Relaxed point defects in Sr3N2H4 (R-3m)

Each is one defect in a periodic cell, named by the atoms that it adds and removes. Nearby atoms may have rearranged, and its site needn't be the most stable one. Unless it was free, the lattice is the bulk crystal's, which may come from another functional.

One N vacancy (H72N35Sr54, charge +1), relaxed in r2SCAN+rVV10:
161
Lattice="-10.1597 -1.1731 -9.1247 -4.0639 -9.3851 9.1247 -10.1597 10.5582 0" pbc="T T T"
Sr -10.159 -1.174 -9.117
N -14.231 1.167 -7.665
N -16.259 4.682 -7.665
N -18.291 8.215 -7.661
H -12.197 -2.347 -6.627
H -14.225 1.169 -6.63
H -10.16 1.177 -6.628
H -16.259 4.689 -6.63
H -18.285 8.212 -6.626
Sr -12.192 0 -6.261
Sr -8.13 0.002 -6.257
Sr -18.292 3.52 -6.27
Sr -14.229 3.516 -6.268
Sr -20.32 7.046 -6.261
Sr -16.253 7.035 -6.276
H -14.236 -1.183 -5.377
H -10.163 -1.172 -5.351
H -16.27 2.339 -5.376
H -12.186 2.352 -5.371
H -18.29 5.858 -5.371
H -14.217 5.864 -5.368
H -16.252 9.384 -5.37
H -14.227 -3.526 -3.763
H -16.269 -0.011 -3.766
H -22.342 3.521 -3.762
H -18.296 3.519 -3.762
H -14.225 3.516 -3.755
H -10.16 3.529 -3.764
H -16.257 7.039 -3.757
H -12.185 7.036 -3.757
H -10.163 -3.52 -3.733
H -12.196 -0.001 -3.732
H -8.127 0.006 -3.73
Sr -12.211 -4.698 -2.876
Sr -14.241 -1.188 -2.879
Sr -6.079 -1.183 -2.879
Sr -16.261 2.344 -2.86
Sr -12.184 2.368 -2.874
Sr -8.13 2.372 -2.876
Sr -18.27 5.862 -2.875
Sr -14.221 5.872 -2.854
Sr -18.292 -1.173 -2.842
Sr -10.158 -1.173 -2.83
Sr -20.318 2.343 -2.845
Sr -10.162 5.867 -2.837
H -14.232 -5.878 -2.489
H -16.27 -2.351 -2.487
H -12.176 -2.337 -2.457
H -8.14 -2.335 -2.457
H -18.288 1.171 -2.484
H -14.217 1.172 -2.496
H -10.155 1.157 -2.459
H -6.095 1.174 -2.496
H -20.32 4.694 -2.49
H -16.242 4.687 -2.492
H -12.193 4.706 -2.487
H -8.124 4.711 -2.486
H -14.208 8.214 -2.49
N -14.215 -5.867 -1.454
N -10.159 -5.858 -1.456
N -16.253 -2.341 -1.453
N -22.348 1.176 -1.452
N -14.221 1.167 -1.462
N -6.1 1.175 -1.462
N -16.258 4.689 -1.457
N -12.195 4.688 -1.452
N -8.122 4.691 -1.452
N -14.224 8.218 -1.456
N -12.199 -2.347 -1.423
N -8.121 -2.347 -1.422
N -18.284 1.174 -1.449
N -10.16 1.181 -1.424
N -10.157 8.214 -1.449
Sr -10.159 -3.653 -0.067
Sr -12.31 0.068 -0.066
Sr -8.011 0.07 -0.069
Sr -12.202 -7.06 0.002
Sr -16.252 -7.04 0.005
Sr -18.281 -3.518 0.012
Sr -14.211 -3.514 0.008
Sr -6.108 -3.511 0.003
Sr -20.323 0.001 0.013
Sr -16.273 0 0.002
Sr -4.037 0.005 -0.003
Sr -18.277 3.501 -0.002
Sr -14.237 3.539 -0.003
Sr -10.16 3.507 0.004
Sr -6.081 3.536 -0.001
Sr -12.191 7.039 0.002
Sr -8.131 7.039 0.012
N -14.219 -8.205 1.462
N -10.158 -8.202 1.46
N -16.245 -4.688 1.466
N -12.155 -4.643 1.461
N -8.16 -4.647 1.459
N -18.275 -1.171 1.459
N -14.165 -1.169 1.459
H -10.16 -1.175 1.481
N -6.155 -1.17 1.457
N -2.04 -1.173 1.463
N -12.167 2.292 1.459
N -8.153 2.289 1.46
N -16.251 2.351 1.458
N -14.229 5.861 1.464
N -10.162 5.853 1.471
H -10.16 -8.213 2.495
H -16.265 -4.699 2.501
H -12.186 -4.698 2.493
H -8.128 -4.699 2.492
H -4.052 -4.699 2.499
H -18.284 -1.173 2.494
H -14.226 -1.17 2.492
H -6.093 -1.167 2.489
H -16.252 2.348 2.493
H -12.195 2.344 2.492
H -8.125 2.344 2.493
H -10.159 5.878 2.506
Sr -4.066 -2.354 2.847
Sr -14.228 -5.861 2.851
Sr -10.155 -5.865 2.864
Sr -6.087 -5.864 2.858
Sr -16.257 -2.354 2.86
Sr -8.12 -2.352 2.907
Sr -12.195 -2.347 2.909
Sr -18.284 1.175 2.86
Sr -14.22 1.171 2.859
Sr -10.16 1.174 2.908
Sr -6.099 1.172 2.859
Sr -12.184 4.692 2.853
H -12.192 -7.022 3.748
H -8.122 -7.024 3.75
H -10.159 -3.471 3.74
H -12.147 -0.026 3.741
H -8.172 -0.026 3.739
H -14.194 -3.504 3.76
H -6.12 -3.506 3.759
H -2.04 -3.527 3.752
H -16.24 -0.005 3.75
H -14.212 3.516 3.751
H -10.161 3.482 3.758
H -8.123 -9.381 5.37
H -6.087 -5.862 5.366
H -10.158 -5.847 5.36
H -12.195 -2.349 5.38
H -8.118 -2.348 5.38
H -14.204 1.168 5.361
H -10.161 1.184 5.377
Sr -8.121 -7.031 6.267
Sr -4.062 -7.042 6.269
Sr -10.156 -3.513 6.283
Sr -6.091 -3.522 6.285
Sr -16.247 -0.001 6.268
Sr -12.189 -0.003 6.287
H -6.097 -8.214 6.633
H -8.129 -4.688 6.637
H -14.22 -1.172 6.641
H -10.161 -1.17 6.637
H -12.192 2.344 6.638
N -6.094 -8.211 7.668
N -8.128 -4.692 7.672
N -10.155 -1.172 7.672
